Relaxed surfaces of Sr2ErBiO6 (P21/c)

Miller indices refer to the conventional cell with roughly a = 5.9 Å, b = 6.0 Å, c = 10.3 Å, beta = 125.0°. A slab's termination, or an adsorbate's site, needn't be the most stable one. Unless it was free, the lattice is the bulk crystal's, which may come from another functional.

A (001) slab (2 Bi, 2 Er, 12 O and 4 Sr atoms), relaxed in r2SCAN:
20
Lattice="5.8727 0 0 0 5.9733 0 0 0 23.7553" pbc="T T F"
O 2.397 2.83 7.713
Sr 0.072 3.179 8.03
O 4.37 4.56 9.361
O 4.74 1.758 9.47
Bi 2.991 2.947 9.638
Er 5.852 0.004 10.025
O 1.333 4.262 10.068
O 1.681 1.395 10.301
O 3.498 3.162 11.719
Sr 0.119 2.783 11.889
Sr 2.858 5.77 11.866
O 5.351 0.175 12.036
O 1.296 4.382 13.454
O 1.644 1.275 13.687
Er 2.998 2.99 13.73
Bi 5.859 5.933 14.117
O 4.109 4.744 14.285
O 4.479 1.574 14.394
Sr 2.904 0.192 15.725
O 0.579 5.816 16.042

A (001) slab with H2O added as an adsorbate (2 Bi, 2 Er, 2 H, 13 O and 4 Sr atoms), relaxed in r2SCAN with the first 12 atoms held:
23
Lattice="5.8727 0 0 0 5.9733 0 0 0 23.7553" pbc="T T F"
O 2.397 2.83 6.463
Sr 0.072 3.179 6.78
O 4.37 4.56 8.111
O 4.74 1.758 8.22
Bi 2.991 2.947 8.388
Er 5.852 0.004 8.775
O 1.333 4.262 8.818
O 1.681 1.395 9.051
O 3.498 3.162 10.469
Sr 0.119 2.783 10.639
Sr 2.858 5.77 10.616
O 5.351 0.175 10.786
O 1.292 4.372 12.078
O 1.726 1.237 12.465
Er 3.017 3.042 12.561
Bi 0.043 5.91 12.822
O 4.11 4.838 13.082
O 4.676 1.664 13.219
H 0.903 2.6 14.3
Sr 2.998 0.385 14.558
O 1.664 3.085 14.668
H 1.264 4.05 14.736
O 0.754 5.531 14.724

A (001) slab with H2O added as an adsorbate (2 Bi, 2 Er, 2 H, 13 O and 4 Sr atoms), relaxed in r2SCAN with the first 12 atoms held:
23
Lattice="5.8727 0 0 0 5.9733 0 0 0 23.7553" pbc="T T F"
O 2.397 2.83 6.463
Sr 0.072 3.179 6.78
O 4.37 4.56 8.111
O 4.74 1.758 8.22
Bi 2.991 2.947 8.388
Er 5.852 0.004 8.775
O 1.333 4.262 8.818
O 1.681 1.395 9.051
O 3.498 3.162 10.469
Sr 0.119 2.783 10.639
Sr 2.858 5.77 10.616
O 5.351 0.175 10.786
O 1.303 4.389 12.216
O 1.626 1.286 12.438
Er 3.011 2.987 12.495
Bi 5.865 5.937 12.847
O 4.134 4.745 13.028
O 4.503 1.57 13.145
Sr 2.943 0.189 14.574
O 0.603 5.79 14.808
H 5.457 5.756 15.701
O 4.57 5.767 16.353
H 4.782 5.249 17.13

A (001) slab with NH3 added as an adsorbate (2 Bi, 2 Er, 3 H, 1 N, 12 O and 4 Sr atoms), relaxed in r2SCAN with the first 12 atoms held:
24
Lattice="5.8727 0 0 0 5.9733 0 0 0 23.7553" pbc="T T F"
O 2.397 2.83 6.463
Sr 0.072 3.179 6.78
O 4.37 4.56 8.111
O 4.74 1.758 8.22
Bi 2.991 2.947 8.388
Er 5.852 0.004 8.775
O 1.333 4.262 8.818
O 1.681 1.395 9.051
O 3.498 3.162 10.469
Sr 0.119 2.783 10.639
Sr 2.858 5.77 10.616
O 5.351 0.175 10.786
O 1.286 4.368 12.179
O 1.708 1.24 12.406
Er 3.009 3.02 12.552
Bi 0.021 5.938 12.827
O 4.123 4.808 13.042
O 4.614 1.652 13.167
Sr 2.97 0.314 14.476
H 0.835 2.448 14.457
H 1.206 3.973 14.836
O 0.641 5.776 14.771
N 1.59 3.004 14.868
H 1.58 2.756 15.854
